Relaxed crystal structures

K2Na2ZnAs2 (R-3m), relaxed in r2SCAN+rVV10:
{"group": "R-3m", "cell": {"a": 5.486, "c": 24.858}, "sites": [["K", "6c", 0, 0, 0.3889], ["Na", "6c", 0, 0, 0.208], ["Zn", "3a", 0, 0, 0], ["As", "6c", 0, 0, 0.0917]]}

KNaZn2As2 (P-3m1), relaxed in r2SCAN+rVV10:
{"group": "P-3m1", "cell": {"a": 4.173, "c": 9.286}, "sites": [["K", "1a", 0, 0, 0], ["Na", "1b", 0, 0, 0.5], ["Zn", "2d", "1/3", "2/3", 0.2792], ["As", "2d", "1/3", "2/3", 0.7301]]}

KZn4As3 (R-3m), relaxed in r2SCAN+rVV10:
{"group": "R-3m", "cell": {"a": 4.14, "c": 34.636}, "sites": [["K", "3b", 0, 0, 0.5], ["As", "3a", 0, 0, 0], ["Zn", "6c", 0, 0, 0.0853], ["Zn", "6c", 0, 0, 0.3029], ["As", "6c", 0, 0, 0.2329]]}

CsKZn2As2 (P-3m1), relaxed in r2SCAN+rVV10:
{"group": "P-3m1", "cell": {"a": 4.21, "c": 10.891}, "sites": [["K", "1a", 0, 0, 0], ["Cs", "1b", 0, 0, 0.5], ["Zn", "2d", "1/3", "2/3", 0.2305], ["As", "2d", "1/3", "2/3", 0.7679]]}

KLiZn2As2 (P-3m1), relaxed in r2SCAN+rVV10:
{"group": "P-3m1", "cell": {"a": 4.181, "c": 8.168}, "sites": [["K", "1a", 0, 0, 0], ["Li", "1b", 0, 0, 0.5], ["Zn", "2d", "1/3", "2/3", 0.3502], ["As", "2d", "1/3", "2/3", 0.711]]}

K8CdZn7As8 (P-6m2), relaxed in r2SCAN+rVV10:
{"group": "P-6m2", "cell": {"a": 8.476, "c": 10.084}, "sites": [["Cd", "1a", 0, 0, 0], ["Zn", "3j", 0.5006, 0.4994, 0], ["As", "1e", "2/3", "1/3", 0], ["As", "3j", 0.1737, 0.8263, 0], ["As", "1b", 0, 0, 0.5], ["As", "3k", 0.5001, 0.4999, 0.5], ["Zn", "1f", "2/3", "1/3", 0.5], ["Zn", "3k", 0.1666, 0.8334, 0.5], ["K", "2h", "1/3", "2/3", 0.2514], ["K", "6n", 0.8323, 0.1677, 0.2506]]}

KSiAs (P63mc), relaxed in r2SCAN+rVV10:
{"group": "P6_3mc", "cell": {"a": 3.769, "c": 12.53}, "sites": [["K", "2b", "1/3", "2/3", 0.209], ["Si", "2a", 0, 0, 0.0009], ["As", "2b", "1/3", "2/3", 0.9094]]}
